Relaxed surfaces of MgCd5 (P-62m)

Miller indices refer to the conventional cell with roughly a = 5.2 Å, c = 5.6 Å. A slab's termination, or an adsorbate's site, needn't be the most stable one. Unless it was free, the lattice is the bulk crystal's, which may come from another functional.

A (0001) slab (10 Cd and 2 Mg atoms), relaxed in RPBE with the first 6 atoms held:
12
Lattice="5.3788 0 0 -2.6894 4.6582 0 0 0 22.8419" pbc="T T F"
Cd 2.689 1.553 5.85
Cd 0 3.105 5.85
Mg 0 0 6.056
Cd 1.788 0 8.761
Cd -0.894 1.548 8.761
Cd 1.796 3.11 8.761
Mg 0 0 11.588
Cd 2.689 1.553 11.578
Cd 0 3.105 11.578
Cd 1.786 0 14.437
Cd -0.893 1.547 14.437
Cd 1.796 3.111 14.437

A (0001) slab with H added as an adsorbate (10 Cd, 1 H and 2 Mg atoms), relaxed in RPBE with the first 6 atoms held:
13
Lattice="5.3788 0 0 -2.6894 4.6582 0 0 0 22.8419" pbc="T T F"
Cd 1.785 0 5.905
Cd -0.893 1.546 5.905
Cd 1.797 3.112 5.905
Mg 0 0 8.761
Cd 2.689 1.553 8.761
Cd 0 3.105 8.761
Cd 1.795 0.015 11.599
Cd 4.46 1.588 11.619
Cd 1.776 3.109 11.598
Mg 5.312 0.105 14.228
Cd 2.593 1.507 14.587
Cd 0.079 3.16 14.589
H 3.492 3.259 15.155

A (0001) slab with H added as an adsorbate (10 Cd, 1 H and 2 Mg atoms), relaxed in RPBE with the first 6 atoms held:
13
Lattice="5.3788 0 0 -2.6894 4.6582 0 0 0 22.8419" pbc="T T F"
Cd 1.785 0 5.905
Cd -0.893 1.546 5.905
Cd 1.797 3.112 5.905
Mg 0 0 8.761
Cd 2.689 1.553 8.761
Cd 0 3.105 8.761
Cd 1.799 0.023 11.63
Cd -0.926 1.604 11.561
Cd 1.77 3.112 11.63
Mg -0.103 0.178 14.194
Cd 2.415 1.775 14.61
Cd -0.056 3.454 14.61
H -1.004 1.739 15.103

A (0001) slab with H added as an adsorbate (10 Cd, 1 H and 2 Mg atoms), relaxed in RPBE with the first 6 atoms held:
13
Lattice="5.3788 0 0 -2.6894 4.6582 0 0 0 22.8419" pbc="T T F"
Cd 2.689 1.553 5.85
Cd 0 3.105 5.85
Mg 0 0 6.056
Cd 1.788 0 8.761
Cd -0.894 1.548 8.761
Cd 1.796 3.11 8.761
Mg 5.36 0.003 11.556
Cd 2.677 1.558 11.605
Cd -0.012 3.106 11.605
Cd 1.513 0.01 14.352
Cd 4.395 1.662 14.49
Cd 1.705 3.018 14.494
H 3.353 0.014 15.15

A (0001) slab with H added as an adsorbate (10 Cd, 1 H and 2 Mg atoms), relaxed in RPBE with the first 6 atoms held:
13
Lattice="5.3788 0 0 -2.6894 4.6582 0 0 0 22.8419" pbc="T T F"
Cd 1.785 0 5.905
Cd -0.893 1.546 5.905
Cd 1.797 3.112 5.905
Mg 0 0 8.761
Cd 2.689 1.553 8.761
Cd 0 3.105 8.761
Cd 1.769 0 11.681
Cd -0.885 1.532 11.681
Cd 1.805 3.126 11.681
Cd 2.689 1.553 14.44
Cd 0 3.105 14.44
Mg 0 0 15.194
H 0 0 16.933

A (0001) slab (10 Cd and 2 Mg atoms), relaxed in RPBE with the first 6 atoms held:
12
Lattice="5.3788 0 0 -2.6894 4.6582 0 0 0 22.8419" pbc="T T F"
Cd 1.785 0 5.905
Cd -0.893 1.546 5.905
Cd 1.797 3.112 5.905
Mg 0 0 8.761
Cd 2.689 1.553 8.761
Cd 0 3.105 8.761
Cd 1.799 0 11.683
Cd -0.898 1.555 11.676
Cd 1.79 3.1 11.683
Mg -2.689 4.657 14.364
Cd 2.692 1.554 14.594
Cd -0.002 3.104 14.595
